Relaxed structures from a DFT study of the reaction O-Ta(NMe2)4* + H2O → O-Ta(NMe2)3(OH)* + HNMe2 (co-reactant's ligand exchange; following O-H* + Ta(NMe2)5 → O-Ta(NMe2)4* + HNMe2; the grafted Ta is bonded to two O of the surface) on amorphous InGaZnO4 with 6.9 OH per nm²

They can include metastable forms and reference structures, such as a clean host or a free molecule. Learned potentials proposed many of the starting structures, and made any amorphous part.

A slab (C6Ga12H32In12N3O56TaZn12), relaxed in r2SCAN+rVV10 with the first 49 atoms held:
134
Lattice="10.829 0 0 0.3179 10.7511 0 0 0 32.5" pbc="T T F"
H 6.159 1.301 6.038
H 9.985 6.903 6
O 6.706 1.677 6.732
H 1.831 8.44 6.737
O 10.09 6.826 6.95
O 8.868 9.608 7.05
H 6.772 5.285 7.134
O 2.513 8.651 7.381
H 3.297 10.146 7.561
Zn 3.717 7.121 7.902
Zn 6.086 3.032 8.03
O 6.423 4.947 7.963
O 2.601 5.678 8.016
In 7.698 0.346 8.124
Zn 0.766 6.134 8.088
Ga 9.493 8.29 8.071
O 3.888 10.652 8.162
O 5.386 7.717 8.442
O 4.489 2.702 9.114
O 0.259 7.92 9.051
O 1.716 3.176 9.243
Zn 1.709 9.127 9.236
Ga 4.83 9.322 9.173
O 7.258 2.042 9.269
In 2.622 1.39 9.402
H 9.552 5.044 9.396
O 10.501 5.272 9.447
O 6.345 10.305 9.376
O 8.415 7.617 9.45
In 3.377 4.463 9.578
In 6.727 6.307 9.645
O 9.246 10.389 9.787
O 0.994 0.127 9.881
O 3.435 8.629 10.243
In 5.629 1.426 10.6
O 8.09 4.944 10.619
O 4.987 5.459 10.582
Ga 10.218 0.599 10.681
O 9.913 2.411 10.734
Zn 8.079 2.971 10.749
In 10.23 7.105 10.838
In 7.68 9.351 10.783
In 0.573 3.853 10.89
O 3.678 0.929 11.12
O 2.184 5.177 11.183
Zn 4.381 7.154 11.381
O 6.287 7.765 11.385
O 6.467 2.804 11.964
Zn 2.419 8.977 11.968
O 0.54 8.543 11.871
O 6.544 0.056 11.989
O 1.536 2.309 12.225
O 10.403 5.546 12.19
Zn 5.67 4.561 12.289
Ga 8.684 4.994 12.427
O 9.982 0.362 12.539
O 8.734 8.312 12.48
Ga 2.932 1.221 12.84
O 3.314 7.364 12.907
Ga 7.076 7.533 13.054
Ga 10.235 9.351 13.09
O 8.908 3.323 13.17
O 7.163 5.713 13.182
In 2.306 5.439 13.266
O 2.973 10.174 13.328
In 6.513 1.248 13.623
In 10.768 2.209 13.583
O 4.269 4.652 13.657
O 4.409 1.701 13.898
Zn 4.092 8.625 14.205
O 6.004 8.344 14.277
O 0.963 4.093 14.41
O 1.135 6.707 14.579
Ga 4.727 3.303 14.803
O 1.444 1.316 14.861
O 10.653 9.573 14.865
O 6.582 2.926 14.972
Ga 8.343 3.492 14.955
Zn 1.749 10.189 14.97
O 7.707 10.7 15.049
H 1.636 7.337 15.133
O 9.06 5.17 15.346
O 9.59 2.21 15.456
Ga 10.947 5.431 15.533
H 5.944 6.026 15.457
Zn 9.147 0.394 15.737
O 2.804 8.722 15.691
Ga 6.868 9.192 15.701
O 8.16 7.974 16.201
In 1.445 2.753 16.337
O 3.618 3.278 16.298
O 6.269 5.624 16.272
Zn 10.058 8.521 16.455
H 3.324 8.896 16.488
Ga 8.003 6.162 16.58
O 5.444 9.52 16.784
H 3.807 4.016 16.894
H 2.707 6.126 16.88
O 10.646 6.833 16.998
O 0.699 4.536 17.052
H 5.424 10.429 17.1
O 10.048 10.259 17.378
H 8.982 3.446 17.543
H 7.246 3.731 17.897
C 3.123 6.262 17.878
H 3.739 7.173 17.872
H 0.545 1.04 18.02
O 1.061 1.848 18.134
H 3.836 5.441 18.089
C 8.276 3.942 18.215
H 9.505 10.336 18.166
N 8.554 5.394 18.268
Ta 0.171 5.759 18.635
N 2.089 6.323 18.886
H 6.62 5.811 19.072
H 0.352 3.233 19.184
H 8.43 3.505 19.205
H 11.054 8.642 19.196
C 7.68 5.972 19.308
H 7.86 7.046 19.398
O 0.125 4.109 19.572
C 2.702 6.546 20.183
N 10.466 6.886 20.201
H 3.309 7.462 20.177
C 10.641 8.325 20.155
H 7.883 5.509 20.277
H 9.685 8.847 20.315
H 3.37 5.714 20.451
H 0.501 8.664 20.94
H 1.948 6.63 20.961
H 9.954 5.361 21.54
C 10.035 6.447 21.512
H 9.066 6.886 21.785
H 10.757 6.76 22.28

A slab (C6Ga12H32In12N3O56TaZn12), relaxed in r2SCAN+rVV10 with the first 49 atoms held:
134
Lattice="10.829 0 0 0.3179 10.7511 0 0 0 32.5" pbc="T T F"
H 6.159 1.301 6.038
H 9.985 6.903 6
O 6.706 1.677 6.732
H 1.831 8.44 6.737
O 10.09 6.826 6.95
O 8.868 9.608 7.05
H 6.772 5.285 7.134
O 2.513 8.651 7.381
H 3.297 10.146 7.561
Zn 3.717 7.121 7.902
Zn 6.086 3.032 8.03
O 6.423 4.947 7.963
O 2.601 5.678 8.016
In 7.698 0.346 8.124
Zn 0.766 6.134 8.088
Ga 9.493 8.29 8.071
O 3.888 10.652 8.162
O 5.386 7.717 8.442
O 4.489 2.702 9.114
O 0.259 7.92 9.051
O 1.716 3.176 9.243
Zn 1.709 9.127 9.236
Ga 4.83 9.322 9.173
O 7.258 2.042 9.269
In 2.622 1.39 9.402
H 9.552 5.044 9.396
O 10.501 5.272 9.447
O 6.345 10.305 9.376
O 8.415 7.617 9.45
In 3.377 4.463 9.578
In 6.727 6.307 9.645
O 9.246 10.389 9.787
O 0.994 0.127 9.881
O 3.435 8.629 10.243
In 5.629 1.426 10.6
O 8.09 4.944 10.619
O 4.987 5.459 10.582
Ga 10.218 0.599 10.681
O 9.913 2.411 10.734
Zn 8.079 2.971 10.749
In 10.23 7.105 10.838
In 7.68 9.351 10.783
In 0.573 3.853 10.89
O 3.678 0.929 11.12
O 2.184 5.177 11.183
Zn 4.381 7.154 11.381
O 6.287 7.765 11.385
O 6.467 2.804 11.964
Zn 2.419 8.977 11.968
O 0.551 8.517 11.886
O 6.561 0.057 11.979
O 1.536 2.325 12.1
O 10.397 5.543 12.198
Zn 5.668 4.558 12.287
Ga 8.679 4.992 12.427
O 9.962 0.335 12.531
O 8.747 8.315 12.496
Ga 2.89 1.197 12.882
O 3.323 7.333 12.913
Ga 7.082 7.537 13.054
Ga 10.278 9.332 13.117
O 8.915 3.309 13.165
O 7.171 5.713 13.198
In 2.333 5.436 13.257
O 3.04 10.119 13.324
In 10.759 2.175 13.439
In 6.516 1.224 13.617
O 4.291 4.637 13.686
O 4.442 1.68 13.893
Zn 4.085 8.643 14.186
O 6.007 8.333 14.288
O 0.976 4.065 14.416
O 1.611 1.36 14.503
O 1.177 6.638 14.641
Ga 4.753 3.266 14.801
O 10.718 9.575 14.893
O 6.624 2.886 15.004
Ga 8.396 3.416 14.955
O 7.73 10.675 15.036
H 1.662 7.315 15.153
Zn 1.826 10.333 15.253
O 9.695 2.147 15.424
O 9.086 5.096 15.377
H 5.909 5.986 15.449
Ga 10.972 5.345 15.566
Zn 9.182 0.336 15.711
O 2.851 8.727 15.727
Ga 6.91 9.159 15.692
In 1.425 2.648 16.133
O 8.213 7.905 16.117
O 3.585 3.207 16.274
O 6.239 5.607 16.274
Zn 10.099 8.446 16.402
Ga 7.981 6.118 16.528
H 3.378 8.834 16.531
H 3.711 3.971 16.853
H 2.733 6.027 16.863
O 5.61 9.452 16.927
O 1.333 0.743 17.047
O 10.733 6.761 17.008
O 0.597 4.301 17.114
H 5.502 10.389 17.115
O 9.892 10.156 17.407
H 0.553 0.509 17.569
H 8.872 3.414 17.616
H 7.153 3.809 17.913
C 3.155 6.126 17.864
H 3.71 7.074 17.899
H 3.923 5.347 18.018
H 9.194 10.129 18.067
N 8.547 5.411 18.249
C 8.183 3.979 18.253
Ta 0.186 5.692 18.622
N 2.135 6.066 18.885
H 0.614 8.562 18.999
H 6.646 5.959 19.055
H 8.263 3.579 19.271
C 7.716 6.08 19.27
H 7.947 7.146 19.301
H 10.426 3.322 19.601
O 10.759 4.196 19.81
C 11.008 8.359 19.979
N 10.58 6.976 20.097
H 10.164 9.049 20.126
C 2.741 6.176 20.199
H 7.912 5.657 20.259
H 3.325 7.102 20.289
H 3.428 5.337 20.382
H 0.934 8.6 20.74
H 1.983 6.161 20.979
C 10.057 6.716 21.421
H 9.826 5.659 21.537
H 9.151 7.304 21.62
H 10.796 6.996 22.186

A slab (C6Ga12H32In12N3O56TaZn12), relaxed in r2SCAN+rVV10 with the first 49 atoms held:
134
Lattice="10.829 0 0 0.3179 10.7511 0 0 0 32.5" pbc="T T F"
H 6.159 1.301 6.038
H 9.985 6.903 6
O 6.706 1.677 6.732
H 1.832 8.44 6.737
O 10.09 6.826 6.95
O 8.868 9.608 7.05
H 6.772 5.285 7.134
O 2.513 8.651 7.381
H 3.297 10.146 7.561
Zn 3.717 7.121 7.902
Zn 6.086 3.032 8.03
O 6.423 4.947 7.963
O 2.601 5.678 8.016
In 7.698 0.346 8.124
Zn 0.766 6.134 8.088
Ga 9.493 8.29 8.071
O 3.888 10.652 8.162
O 5.386 7.717 8.442
O 4.489 2.702 9.114
O 0.259 7.92 9.051
O 1.716 3.176 9.243
Zn 1.709 9.127 9.236
Ga 4.83 9.322 9.173
O 7.258 2.042 9.269
In 2.622 1.39 9.402
H 9.552 5.044 9.396
O 10.501 5.272 9.447
O 6.345 10.305 9.376
O 8.415 7.617 9.45
In 3.377 4.463 9.578
In 6.727 6.307 9.645
O 9.246 10.39 9.787
O 0.994 0.127 9.881
O 3.435 8.628 10.243
In 5.629 1.426 10.6
O 8.09 4.944 10.619
O 4.987 5.459 10.582
Ga 10.218 0.599 10.681
O 9.913 2.411 10.734
Zn 8.079 2.971 10.749
In 10.23 7.105 10.838
In 7.68 9.351 10.783
In 0.573 3.853 10.89
O 3.678 0.929 11.12
O 2.184 5.177 11.183
Zn 4.381 7.154 11.381
O 6.286 7.765 11.385
O 6.467 2.804 11.964
Zn 2.419 8.978 11.968
O 0.55 8.521 11.883
O 6.559 0.057 11.983
O 1.532 2.331 12.103
O 10.393 5.539 12.199
Zn 5.671 4.56 12.285
Ga 8.675 4.987 12.429
O 9.958 0.333 12.529
O 8.748 8.315 12.497
Ga 2.887 1.201 12.88
O 3.33 7.339 12.911
Ga 7.083 7.537 13.054
Ga 10.28 9.331 13.12
O 8.911 3.306 13.175
O 7.169 5.713 13.197
In 2.343 5.438 13.251
O 3.038 10.124 13.324
In 10.748 2.167 13.437
In 6.513 1.227 13.62
O 4.291 4.638 13.681
O 4.434 1.684 13.902
Zn 4.092 8.647 14.18
O 6.012 8.341 14.287
O 0.97 4.065 14.429
O 1.603 1.362 14.497
O 1.177 6.646 14.585
Ga 4.749 3.274 14.804
O 10.72 9.584 14.894
O 6.614 2.889 15.012
Ga 8.388 3.409 14.967
H 1.671 7.297 15.12
O 7.733 10.691 15.051
Zn 1.838 10.328 15.242
O 9.694 2.145 15.44
O 9.056 5.087 15.392
Ga 10.955 5.365 15.531
H 5.891 6.019 15.503
Zn 9.189 0.329 15.736
O 2.865 8.722 15.724
Ga 6.904 9.174 15.694
In 1.414 2.655 16.121
O 8.204 7.929 16.128
O 3.57 3.253 16.277
O 6.235 5.627 16.317
Zn 10.106 8.449 16.411
Ga 7.983 6.143 16.544
H 3.407 8.848 16.515
H 3.725 3.997 16.873
O 10.691 6.723 16.9
O 5.582 9.478 16.907
O 1.386 0.749 17.042
O 0.539 4.291 17.123
H 5.477 10.418 17.086
O 9.957 10.149 17.427
H 0.612 0.502 17.568
H 8.729 3.467 17.691
H 7.057 3.954 18.079
H 9.292 10.112 18.12
N 8.533 5.49 18.302
H 3.431 7.619 18.338
C 8.111 4.073 18.36
H 10.553 2.465 18.534
H 3.904 5.338 18.526
H 1.769 8.214 18.452
Ta 10.944 5.66 18.57
N 2.012 6.176 18.924
C 2.497 7.542 18.91
H 2.697 4.214 19.215
C 3.069 5.239 19.24
H 6.671 6.07 19.153
C 7.744 6.224 19.313
H 7.963 7.289 19.258
H 8.246 3.684 19.373
C 10.8 2.663 19.576
O 10.372 7.15 19.69
H 0.913 2.147 19.811
N 10.909 4.083 19.816
H 2.717 7.905 19.927
H 10.019 2.211 20.203
H 3.494 5.423 20.238
H 10.969 7.725 20.171
H 8.002 5.88 20.32
C 0.254 4.343 21.239
H 0.371 5.409 21.432
H 1.145 3.825 21.62
H 10.22 3.985 21.817

A slab (C6Ga12H32In12N3O56TaZn12), relaxed in r2SCAN+rVV10 with the first 49 atoms held:
134
Lattice="10.829 0 0 0.3179 10.7511 0 0 0 32.5" pbc="T T F"
H 6.159 1.301 6.038
H 9.985 6.903 6
O 6.706 1.677 6.732
H 1.831 8.44 6.737
O 10.09 6.826 6.95
O 8.868 9.608 7.05
H 6.772 5.285 7.134
O 2.513 8.651 7.381
H 3.297 10.146 7.561
Zn 3.717 7.121 7.902
Zn 6.086 3.032 8.03
O 6.423 4.947 7.963
O 2.601 5.678 8.016
In 7.698 0.346 8.124
Zn 0.766 6.134 8.088
Ga 9.493 8.29 8.071
O 3.888 10.652 8.162
O 5.386 7.717 8.442
O 4.489 2.702 9.114
O 0.259 7.92 9.051
O 1.716 3.176 9.243
Zn 1.709 9.127 9.236
Ga 4.83 9.322 9.173
O 7.258 2.042 9.269
In 2.622 1.39 9.402
H 9.552 5.044 9.396
O 10.501 5.272 9.447
O 6.345 10.305 9.376
O 8.415 7.617 9.45
In 3.377 4.463 9.578
In 6.727 6.307 9.645
O 9.246 10.389 9.787
O 0.994 0.127 9.881
O 3.435 8.629 10.243
In 5.629 1.426 10.6
O 8.09 4.944 10.619
O 4.987 5.459 10.582
Ga 10.218 0.599 10.681
O 9.913 2.411 10.734
Zn 8.079 2.971 10.749
In 10.23 7.105 10.838
In 7.68 9.351 10.783
In 0.573 3.853 10.89
O 3.678 0.929 11.12
O 2.184 5.177 11.183
Zn 4.381 7.154 11.381
O 6.287 7.765 11.385
O 6.467 2.804 11.964
Zn 2.419 8.977 11.968
O 0.55 8.52 11.883
O 6.56 0.058 11.983
O 1.532 2.331 12.103
O 10.393 5.539 12.199
Zn 5.67 4.56 12.285
Ga 8.675 4.987 12.43
O 9.958 0.333 12.529
O 8.748 8.315 12.496
Ga 2.886 1.201 12.881
O 3.329 7.339 12.91
Ga 7.083 7.538 13.054
Ga 10.28 9.331 13.12
O 8.91 3.305 13.175
O 7.168 5.714 13.196
In 2.342 5.438 13.251
O 3.037 10.123 13.324
In 10.748 2.168 13.437
In 6.512 1.227 13.621
O 4.291 4.637 13.681
O 4.434 1.684 13.902
Zn 4.09 8.646 14.18
O 6.011 8.344 14.285
O 0.967 4.064 14.429
O 1.602 1.361 14.497
O 1.179 6.644 14.589
Ga 4.747 3.273 14.806
O 10.719 9.583 14.895
O 6.613 2.888 15.012
Ga 8.387 3.409 14.966
H 1.672 7.295 15.124
O 7.733 10.691 15.051
Zn 1.838 10.328 15.243
O 9.694 2.144 15.44
O 9.054 5.088 15.388
Ga 10.953 5.364 15.531
H 5.889 6.01 15.489
Zn 9.189 0.328 15.734
O 2.865 8.721 15.724
Ga 6.901 9.175 15.693
In 1.41 2.654 16.123
O 8.2 7.928 16.129
O 3.567 3.254 16.277
O 6.228 5.626 16.307
Zn 10.101 8.448 16.411
Ga 7.976 6.141 16.539
H 3.41 8.849 16.514
H 3.72 4.001 16.869
O 10.687 6.722 16.9
O 5.578 9.481 16.904
O 1.382 0.747 17.043
O 0.535 4.291 17.124
H 5.475 10.42 17.085
O 9.956 10.148 17.427
H 0.608 0.498 17.567
H 8.735 3.461 17.674
H 7.058 3.934 18.053
H 9.291 10.113 18.12
C 8.109 4.059 18.342
N 8.523 5.479 18.295
H 3.416 7.621 18.35
H 1.75 8.211 18.437
H 10.554 2.461 18.534
H 3.889 5.338 18.552
Ta 10.931 5.659 18.571
N 1.995 6.179 18.934
C 2.476 7.546 18.911
H 6.654 6.04 19.144
H 2.682 4.222 19.251
C 3.052 5.248 19.265
C 7.726 6.201 19.309
H 7.938 7.268 19.262
H 8.24 3.665 19.354
C 10.802 2.66 19.575
O 10.347 7.148 19.687
H 0.922 2.154 19.807
N 10.895 4.081 19.817
H 2.681 7.92 19.927
H 10.028 2.198 20.204
H 10.943 7.726 20.166
H 3.474 5.445 20.262
H 7.984 5.852 20.314
C 0.226 4.342 21.241
H 0.314 5.41 21.438
H 1.127 3.846 21.627
H 10.197 3.96 21.813
